Relaxed structures from a DFT study of Ni on Ga's site at the threading edge (a-type) dislocation in GaN (P63mc)

They can include metastable forms and reference structures, such as a clean host or a free molecule. Learned potentials proposed many of the starting structures, and made any amorphous part.

The defect in the dipole's cell (Ga339N340Ni, net moment 1 μB), relaxed in r2SCAN:
680
Lattice="27.1054 0 -0.0001 1.511 27.6512 -0.0001 0 0 10.3674" pbc="T T T"
Ga 4.122 4.735 -0.001
Ga 7.867 4.753 0
Ga 17.973 9.804 0.002
Ga 21.074 9.768 0.002
Ga 24.166 9.848 0.002
Ga 14.911 9.943 0.001
Ga 27.195 10.044 0.001
Ga 11.896 10.131 0
Ga 19.519 12.539 0.004
Ga 22.58 12.561 0.004
Ga 16.496 12.692 0.002
Ga 25.589 12.764 0.001
Ga 13.501 12.897 0.001
Ga 1.445 13.058 -0.001
Ga 10.527 13.125 0
Ga 7.515 13.288 -0.001
Ga 21.038 15.253 0
Ga 18.053 15.421 0.001
Ga 24.019 15.465 0.001
Ga 15.078 15.665 0.002
Ga 26.982 15.768 0.002
Ga 12.08 15.865 0.002
Ga 2.896 15.975 0.002
Ga 9.047 16.016 0.002
Ga 5.969 16.057 0.001
Ga 16.727 18.419 0.005
Ga 25.334 18.48 0.005
Ga 13.699 18.608 0.003
Ga 1.272 18.686 0.003
Ga 10.623 18.749 0.002
Ga 4.378 18.797 0.002
Ga 7.507 18.817 0.002
Ga 9.117 21.544 -0.001
Ga 5.893 21.559 -0.001
N 17.977 9.814 1.947
N 21.077 9.777 1.946
N 24.17 9.857 1.946
N 14.907 9.957 1.948
N 11.879 10.148 1.946
N 27.21 10.056 1.944
N 3.034 10.379 1.924
N 8.943 10.421 1.924
N 5.988 10.653 1.9
N 19.525 12.555 1.939
N 22.574 12.577 1.939
N 16.505 12.707 1.944
N 25.579 12.778 1.941
N 13.511 12.919 1.946
N 1.434 13.07 1.938
N 10.534 13.139 1.939
N 4.437 13.296 1.93
N 7.527 13.317 1.93
N 21.037 15.275 1.923
N 18.053 15.431 1.935
N 24.015 15.474 1.934
N 15.088 15.688 1.946
N 26.969 15.786 1.943
N 12.09 15.883 1.944
N 2.884 15.993 1.94
N 9.059 16.034 1.941
N 5.969 16.071 1.94
N 19.595 18.092 1.913
N 22.464 18.111 1.913
N 16.705 18.442 1.946
N 25.351 18.5 1.945
N 13.69 18.624 1.946
N 1.279 18.698 1.944
N 4.381 18.803 1.945
N 7.51 18.822 1.946
N 10.625 18.759 1.946
N 18.65 21.144 1.945
N 23.406 21.166 1.945
N 15.504 21.303 1.947
N 26.568 21.345 1.946
N 19.521 1.528 1.961
N 16.191 1.587 1.964
N 22.859 1.573 1.964
N 12.816 1.747 1.963
N 26.252 1.727 1.963
N 2.561 1.912 1.965
N 9.421 1.927 1.966
N 5.995 2.089 1.972
N 17.881 4.277 1.959
N 21.164 4.262 1.958
N 24.473 4.335 1.96
N 14.586 4.372 1.96
N 0.731 4.496 1.962
N 11.242 4.537 1.963
N 4.168 4.709 1.971
N 7.818 4.729 1.972
N 19.524 7.008 1.954
N 22.733 7.029 1.954
N 16.323 7.074 1.954
N 25.955 7.145 1.954
N 13.121 7.215 1.955
N 2.093 7.363 1.952
N 9.892 7.416 1.953
N 5.211 7.798 1.951
N 6.78 7.809 1.951
N 12.32 21.448 1.952
N 2.674 21.484 1.951
N 9.115 21.538 1.952
N 5.898 21.552 1.952
N 21.031 23.626 2.012
N 17.512 23.876 1.972
N 24.559 23.891 1.972
N 14.133 24.063 1.961
N 27.959 24.081 1.961
N 4.2 24.224 1.959
N 10.806 24.212 1.959
N 7.507 24.27 1.959
N 19.348 26.456 1.97
N 22.717 26.456 1.97
N 15.937 26.636 1.964
N 26.144 26.635 1.963
N 2.446 26.815 1.962
N 12.551 26.816 1.962
N 5.832 26.969 1.964
N 9.179 26.97 1.965
Ga 17.851 0.663 2.587
Ga 21.191 0.662 2.587
Ga 14.473 0.825 2.59
Ga 24.584 0.822 2.59
Ga 0.888 1.001 2.592
Ga 11.085 1.005 2.591
Ga 4.308 1.173 2.589
Ga 7.68 1.174 2.589
Ga 16.217 3.433 2.59
Ga 19.52 3.373 2.59
Ga 22.83 3.417 2.59
Ga 12.881 3.587 2.591
Ga 26.185 3.564 2.591
Ga 2.483 3.752 2.595
Ga 9.499 3.77 2.595
Ga 5.995 3.968 2.596
Ga 17.908 6.117 2.592
Ga 21.135 6.101 2.592
Ga 14.685 6.214 2.591
Ga 24.374 6.173 2.591
Ga 0.529 6.331 2.59
Ga 11.449 6.378 2.59
Ga 3.819 6.532 2.591
Ga 8.175 6.554 2.592
Ga 19.519 8.843 2.595
Ga 16.401 8.913 2.595
Ga 22.65 8.864 2.595
Ga 25.758 8.978 2.596
Ga 13.323 9.057 2.595
Ga 1.701 9.187 2.596
Ga 10.291 9.247 2.596
Ga 4.611 9.554 2.589
Ga 7.378 9.572 2.589
Ga 17.977 11.642 2.596
Ga 21.057 11.6 2.596
Ga 24.134 11.684 2.596
Ga 14.945 11.799 2.595
Ga 27.152 11.896 2.593
Ga 11.946 11.998 2.593
Ga 3.007 12.199 2.592
Ga 8.973 12.242 2.592
Ga 5.988 12.408 2.591
Ga 19.508 14.363 2.596
Ga 22.578 14.384 2.596
Ga 16.498 14.537 2.594
Ga 25.583 14.606 2.593
Ga 13.525 14.767 2.593
Ga 1.437 14.9 2.593
Ga 10.53 14.971 2.592
Ga 4.446 15.1 2.594
Ga 7.507 15.121 2.593
Ga 21.036 17.047 2.592
Ga 18.05 17.238 2.593
Ga 24.021 17.281 2.593
Ga 15.131 17.535 2.594
Ga 26.936 17.622 2.594
Ga 12.117 17.721 2.592
Ga 2.859 17.816 2.593
Ga 5.952 17.892 2.592
Ga 9.053 17.858 2.592
Ga 19.829 19.852 2.575
Ga 22.229 19.871 2.575
Ga 16.982 20.273 2.587
Ga 25.082 20.324 2.587
Ga 13.863 20.457 2.586
Ga 28.218 20.523 2.587
Ga 4.306 20.631 2.588
Ga 10.693 20.59 2.588
Ga 7.504 20.652 2.589
Ga 19.199 22.948 2.584
Ga 22.866 22.966 2.584
Ga 15.766 23.131 2.586
Ga 26.314 23.168 2.586
Ga 2.563 23.315 2.587
Ga 12.432 23.283 2.587
Ga 5.865 23.386 2.588
Ga 9.144 23.374 2.588
Ga 21.031 25.519 2.571
Ga 17.602 25.717 2.584
Ga 24.469 25.729 2.585
Ga 14.205 25.899 2.588
Ga 27.886 25.915 2.589
Ga 4.168 26.065 2.589
Ga 7.506 26.113 2.588
Ga 10.836 26.055 2.588
N 17.912 6.126 4.545
N 21.128 6.112 4.545
N 14.71 6.217 4.544
N 24.349 6.181 4.544
N 0.448 6.324 4.54
N 11.534 6.366 4.541
N 3.562 6.492 4.52
N 8.437 6.512 4.521
N 19.516 8.841 4.539
N 16.403 8.906 4.539
N 22.644 8.862 4.539
N 13.341 9.043 4.537
N 25.742 8.969 4.536
N 1.662 9.168 4.531
N 10.333 9.225 4.533
N 4.539 9.54 4.501
N 7.453 9.557 4.502
N 17.968 11.631 4.535
N 21.057 11.594 4.535
N 24.14 11.673 4.534
N 14.939 11.783 4.536
N 27.157 11.883 4.534
N 11.943 11.979 4.536
N 3.003 12.194 4.523
N 8.979 12.236 4.524
N 5.989 12.373 4.512
N 19.5 14.349 4.527
N 22.588 14.37 4.527
N 16.494 14.528 4.532
N 25.589 14.598 4.531
N 13.518 14.748 4.537
N 1.443 14.89 4.532
N 10.524 14.959 4.533
N 4.452 15.084 4.528
N 7.5 15.105 4.528
N 21.038 17.016 4.506
N 18.085 17.247 4.52
N 23.989 17.291 4.52
N 15.151 17.519 4.539
N 26.918 17.612 4.536
N 12.121 17.709 4.539
N 2.855 17.806 4.536
N 9.05 17.848 4.537
N 5.948 17.886 4.536
N 20.24 19.862 4.524
N 21.82 19.873 4.523
N 17.136 20.252 4.543
N 24.932 20.305 4.542
N 13.906 20.451 4.546
N 28.176 20.521 4.545
N 4.293 20.634 4.544
N 10.704 20.589 4.545
N 7.502 20.655 4.544
N 5.863 23.4 4.549
N 9.143 23.386 4.55
N 17.845 0.698 4.556
N 21.197 0.698 4.556
N 14.469 0.852 4.554
N 24.587 0.854 4.554
N 0.889 1.031 4.555
N 11.084 1.03 4.556
N 4.313 1.206 4.56
N 7.675 1.206 4.56
N 19.519 3.395 4.551
N 22.829 3.442 4.551
N 16.217 3.454 4.552
N 12.888 3.604 4.552
N 26.178 3.586 4.552
N 2.471 3.767 4.559
N 9.512 3.782 4.559
N 5.996 4.028 4.572
N 19.201 22.943 4.571
N 22.866 22.963 4.571
N 15.776 23.129 4.555
N 26.304 23.171 4.554
N 2.558 23.33 4.551
N 12.436 23.293 4.551
N 21.032 25.581 4.568
N 17.6 25.744 4.554
N 24.471 25.76 4.554
N 14.204 25.921 4.554
N 27.886 25.941 4.553
N 4.171 26.092 4.554
N 7.505 26.134 4.553
N 10.832 26.078 4.555
Ga 4.885 7.715 5.085
Ga 7.111 7.731 5.086
Ga 19.521 1.549 5.182
Ga 16.191 1.61 5.181
Ga 22.858 1.6 5.181
Ga 12.82 1.769 5.181
Ga 26.247 1.754 5.181
Ga 2.555 1.935 5.181
Ga 9.427 1.947 5.181
Ga 5.995 2.122 5.179
Ga 17.882 4.288 5.18
Ga 21.162 4.276 5.181
Ga 14.593 4.383 5.179
Ga 24.465 4.351 5.179
Ga 0.71 4.508 5.177
Ga 11.263 4.545 5.176
Ga 4.122 4.735 5.183
Ga 7.867 4.753 5.183
Ga 19.522 7.009 5.182
Ga 22.719 7.032 5.181
Ga 16.334 7.073 5.181
Ga 25.91 7.144 5.179
Ga 13.167 7.209 5.178
Ga 1.946 7.352 5.179
Ga 10.043 7.402 5.179
Ga 17.973 9.804 5.186
Ga 21.074 9.769 5.186
Ga 24.166 9.848 5.187
Ga 14.911 9.944 5.185
Ga 27.195 10.045 5.185
Ga 11.896 10.132 5.184
Ga 3.013 10.376 5.179
Ga 8.969 10.417 5.179
Ga 5.99 10.576 5.167
Ga 19.518 12.539 5.189
Ga 22.58 12.561 5.189
Ga 16.496 12.692 5.186
Ga 25.589 12.764 5.186
Ga 13.501 12.898 5.184
Ga 1.444 13.058 5.183
Ga 10.527 13.126 5.184
Ga 4.452 13.267 5.183
Ga 7.515 13.288 5.183
Ga 21.038 15.25 5.194
Ga 18.051 15.419 5.189
Ga 24.021 15.463 5.189
Ga 15.078 15.666 5.186
Ga 26.981 15.769 5.186
Ga 12.081 15.866 5.186
Ga 2.895 15.975 5.186
Ga 9.047 16.017 5.186
Ga 5.969 16.057 5.185
Ga 19.642 18.084 5.201
Ga 22.421 18.102 5.201
Ga 16.73 18.421 5.192
Ga 25.33 18.483 5.193
Ga 13.701 18.609 5.187
Ga 1.271 18.687 5.188
Ga 10.624 18.749 5.186
Ga 4.377 18.798 5.185
Ga 7.507 18.817 5.185
Ga 18.826 21.143 5.196
Ga 23.233 21.166 5.197
Ga 15.57 21.295 5.184
Ga 26.504 21.342 5.185
Ga 2.655 21.492 5.182
Ga 9.118 21.544 5.183
Ga 12.338 21.451 5.182
Ga 5.892 21.559 5.182
Ga 21.032 23.712 5.208
Ga 17.521 23.907 5.186
Ga 24.551 23.926 5.186
Ga 14.14 24.081 5.182
Ga 27.952 24.105 5.182
Ga 4.198 24.245 5.181
Ga 10.807 24.229 5.181
Ga 7.506 24.286 5.181
Ga 19.349 26.492 5.184
Ga 22.716 26.494 5.184
Ga 15.941 26.663 5.183
Ga 26.139 26.667 5.183
Ga 2.443 26.844 5.182
Ga 12.553 26.84 5.182
Ga 5.835 26.995 5.181
Ga 9.175 26.993 5.181
N 19.521 1.527 7.147
N 16.19 1.588 7.147
N 22.86 1.574 7.147
N 12.815 1.749 7.146
N 26.253 1.728 7.146
N 2.562 1.912 7.149
N 9.42 1.928 7.149
N 17.882 4.277 7.142
N 21.164 4.263 7.142
N 24.473 4.335 7.143
N 14.585 4.372 7.144
N 0.732 4.497 7.146
N 11.241 4.538 7.147
N 19.524 7.008 7.137
N 22.733 7.03 7.137
N 16.323 7.074 7.138
N 25.955 7.145 7.138
N 13.121 7.215 7.139
N 2.093 7.363 7.135
N 9.892 7.416 7.136
N 5.211 7.798 7.134
N 6.78 7.809 7.135
N 17.977 9.816 7.131
N 21.077 9.779 7.13
N 24.17 9.859 7.13
N 14.907 9.957 7.132
N 11.878 10.148 7.129
N 27.21 10.056 7.127
N 3.035 10.378 7.108
N 8.943 10.421 7.108
N 5.988 10.652 7.084
N 19.526 12.561 7.124
N 22.573 12.582 7.123
N 16.504 12.707 7.127
N 25.58 12.777 7.125
N 13.51 12.918 7.129
N 1.435 13.069 7.122
N 10.534 13.138 7.122
N 4.437 13.296 7.114
N 7.527 13.317 7.114
N 21.037 15.294 7.112
N 18.049 15.432 7.121
N 24.021 15.475 7.12
N 15.085 15.686 7.13
N 26.972 15.784 7.126
N 12.088 15.882 7.128
N 2.885 15.992 7.124
N 9.058 16.033 7.125
N 5.97 16.071 7.124
N 19.575 18.115 7.105
N 22.485 18.132 7.104
N 16.693 18.441 7.128
N 25.364 18.498 7.127
N 13.685 18.622 7.129
N 1.285 18.696 7.128
N 4.383 18.802 7.129
N 7.51 18.822 7.129
N 10.623 18.759 7.129
N 18.588 21.149 7.116
N 23.465 21.17 7.117
N 15.49 21.3 7.134
N 26.581 21.342 7.133
N 12.314 21.449 7.135
N 2.679 21.484 7.135
N 9.113 21.538 7.136
N 5.899 21.552 7.136
N 17.495 23.889 7.144
N 24.576 23.904 7.144
N 14.128 24.065 7.141
N 27.964 24.084 7.141
N 4.202 24.225 7.142
N 10.805 24.213 7.142
N 7.507 24.27 7.142
N 15.933 26.64 7.147
N 26.148 26.639 7.147
N 2.447 26.816 7.145
N 12.55 26.817 7.145
N 5.832 26.97 7.148
N 9.179 26.97 7.148
N 5.995 2.09 7.156
N 4.168 4.71 7.154
N 7.818 4.729 7.155
N 21.031 23.633 7.185
N 19.343 26.458 7.151
N 22.722 26.458 7.151
Ga 19.91 19.943 7.696
Ga 22.146 19.959 7.695
Ga 17.849 0.666 7.779
Ga 21.193 0.664 7.779
Ga 14.471 0.828 7.775
Ga 24.586 0.824 7.775
Ga 0.889 1.002 7.775
Ga 11.084 1.006 7.775
Ga 4.309 1.173 7.773
Ga 7.68 1.175 7.773
Ga 16.217 3.434 7.775
Ga 19.52 3.373 7.775
Ga 22.83 3.418 7.775
Ga 12.881 3.588 7.775
Ga 26.186 3.565 7.775
Ga 2.483 3.752 7.779
Ga 9.499 3.77 7.778
Ga 5.995 3.968 7.779
Ga 17.908 6.118 7.776
Ga 21.135 6.102 7.776
Ga 14.685 6.215 7.775
Ga 24.374 6.174 7.775
Ga 0.529 6.332 7.774
Ga 11.449 6.378 7.774
Ga 3.819 6.532 7.775
Ga 8.175 6.554 7.776
Ga 19.519 8.844 7.779
Ga 16.401 8.914 7.779
Ga 22.65 8.865 7.779
Ga 25.758 8.979 7.78
Ga 13.323 9.057 7.779
Ga 1.701 9.187 7.78
Ga 10.291 9.247 7.78
Ga 4.611 9.554 7.773
Ga 7.378 9.571 7.772
Ga 17.978 11.645 7.78
Ga 21.057 11.604 7.779
Ga 24.132 11.687 7.779
Ga 14.944 11.798 7.778
Ga 27.153 11.896 7.777
Ga 11.946 11.998 7.776
Ga 3.008 12.198 7.776
Ga 8.973 12.242 7.775
Ga 5.988 12.408 7.775
Ga 19.51 14.374 7.779
Ga 22.576 14.395 7.779
Ga 16.497 14.538 7.778
Ga 25.584 14.606 7.777
Ga 13.523 14.765 7.776
Ga 1.439 14.899 7.776
Ga 10.529 14.97 7.776
Ga 4.447 15.099 7.778
Ga 7.507 15.121 7.777
Ga 21.036 17.087 7.766
Ga 18.053 17.249 7.776
Ga 24.018 17.291 7.776
Ga 15.127 17.532 7.777
Ga 26.94 17.62 7.778
Ga 12.114 17.72 7.776
Ga 2.862 17.815 7.777
Ga 5.953 17.892 7.776
Ga 9.052 17.857 7.776
Ga 16.978 20.267 7.778
Ga 25.086 20.317 7.779
Ga 1.119 20.522 7.771
Ga 13.856 20.456 7.77
Ga 4.308 20.631 7.772
Ga 10.691 20.59 7.772
Ga 7.504 20.652 7.773
Ga 19.133 22.927 7.804
Ga 22.932 22.946 7.804
Ga 15.753 23.128 7.77
Ga 26.326 23.165 7.77
Ga 2.566 23.315 7.77
Ga 12.429 23.283 7.77
Ga 5.866 23.387 7.772
Ga 9.143 23.374 7.771
Ga 21.031 25.543 7.804
Ga 17.596 25.722 7.778
Ga 24.476 25.734 7.778
Ga 14.203 25.9 7.773
Ga 27.888 25.916 7.774
Ga 4.169 26.065 7.772
Ga 7.506 26.114 7.772
Ga 10.835 26.055 7.772
N 17.84 0.699 9.743
N 21.203 0.7 9.743
N 14.467 0.854 9.738
N 24.589 0.856 9.738
N 0.89 1.032 9.739
N 11.083 1.031 9.739
N 4.314 1.206 9.744
N 7.675 1.206 9.744
N 19.519 3.394 9.736
N 22.831 3.443 9.735
N 16.215 3.455 9.736
N 12.887 3.605 9.736
N 26.179 3.587 9.735
N 2.471 3.768 9.743
N 9.511 3.782 9.743
N 17.912 6.125 9.729
N 21.128 6.112 9.729
N 14.709 6.217 9.728
N 24.35 6.182 9.727
N 0.449 6.325 9.724
N 11.533 6.366 9.724
N 3.562 6.492 9.704
N 8.437 6.513 9.705
N 19.516 8.841 9.723
N 16.403 8.905 9.723
N 22.644 8.861 9.722
N 13.341 9.043 9.721
N 25.742 8.969 9.72
N 1.662 9.168 9.715
N 10.333 9.225 9.716
N 4.539 9.54 9.685
N 7.453 9.557 9.685
N 17.968 11.631 9.718
N 21.056 11.593 9.718
N 24.14 11.673 9.717
N 14.939 11.783 9.72
N 27.158 11.882 9.718
N 11.943 11.979 9.72
N 3.004 12.193 9.707
N 8.979 12.236 9.708
N 5.989 12.372 9.695
N 19.5 14.348 9.71
N 22.588 14.369 9.71
N 16.494 14.527 9.717
N 25.589 14.598 9.716
N 13.517 14.746 9.721
N 1.444 14.889 9.716
N 10.523 14.958 9.717
N 4.453 15.083 9.712
N 7.5 15.104 9.712
N 21.039 17.016 9.684
N 18.085 17.246 9.707
N 23.99 17.29 9.707
N 15.147 17.515 9.723
N 26.922 17.608 9.721
N 12.119 17.708 9.723
N 2.857 17.805 9.72
N 9.049 17.848 9.721
N 5.949 17.885 9.72
N 20.242 19.869 9.747
N 21.817 19.881 9.747
N 17.121 20.242 9.737
N 24.946 20.296 9.737
N 13.899 20.449 9.731
N 28.183 20.518 9.73
N 4.295 20.633 9.728
N 10.701 20.589 9.729
N 7.502 20.654 9.728
N 19.086 22.932 9.745
N 22.98 22.956 9.744
N 15.745 23.132 9.738
N 26.334 23.173 9.737
N 2.567 23.33 9.734
N 12.427 23.293 9.735
N 5.865 23.4 9.733
N 9.141 23.386 9.733
N 21.033 25.61 9.748
N 17.593 25.744 9.743
N 24.479 25.761 9.743
N 14.2 25.923 9.738
N 27.89 25.943 9.738
N 4.173 26.093 9.738
N 7.505 26.135 9.737
N 10.83 26.079 9.738
N 5.996 4.029 9.755
Ga 4.885 7.715 10.269
Ga 7.111 7.731 10.27
Ni 21.031 23.634 10.316
Ga 19.521 1.543 10.362
Ga 16.191 1.608 10.364
Ga 22.857 1.598 10.364
Ga 12.82 1.769 10.365
Ga 26.248 1.754 10.365
Ga 2.556 1.936 10.365
Ga 9.426 1.948 10.365
Ga 5.995 2.123 10.362
Ga 17.882 4.287 10.364
Ga 21.162 4.274 10.364
Ga 14.593 4.383 10.362
Ga 24.465 4.351 10.363
Ga 0.711 4.509 10.36
Ga 11.263 4.545 10.36
Ga 19.522 7.009 10.366
Ga 22.719 7.031 10.365
Ga 16.334 7.072 10.364
Ga 25.911 7.144 10.363
Ga 13.167 7.21 10.362
Ga 1.946 7.352 10.363
Ga 10.043 7.402 10.363
Ga 3.013 10.376 10.363
Ga 8.969 10.417 10.363
Ga 5.99 10.576 10.351
Ga 4.452 13.267 10.366
Ga 19.647 18.103 10.353
Ga 22.417 18.121 10.353
Ga 18.83 21.139 10.364
Ga 23.227 21.163 10.363
Ga 15.566 21.295 10.359
Ga 26.508 21.342 10.36
Ga 2.657 21.492 10.365
Ga 12.336 21.451 10.365
Ga 17.501 23.895 10.365
Ga 24.57 23.914 10.366
Ga 14.13 24.082 10.365
Ga 27.961 24.106 10.366
Ga 4.201 24.246 10.365
Ga 10.803 24.23 10.365
Ga 7.506 24.287 10.365
Ga 19.366 26.472 10.361
Ga 22.699 26.474 10.361
Ga 15.942 26.663 10.366
Ga 26.139 26.667 10.366
Ga 2.444 26.845 10.366
Ga 12.552 26.841 10.365
Ga 5.835 26.995 10.364
Ga 9.175 26.994 10.364
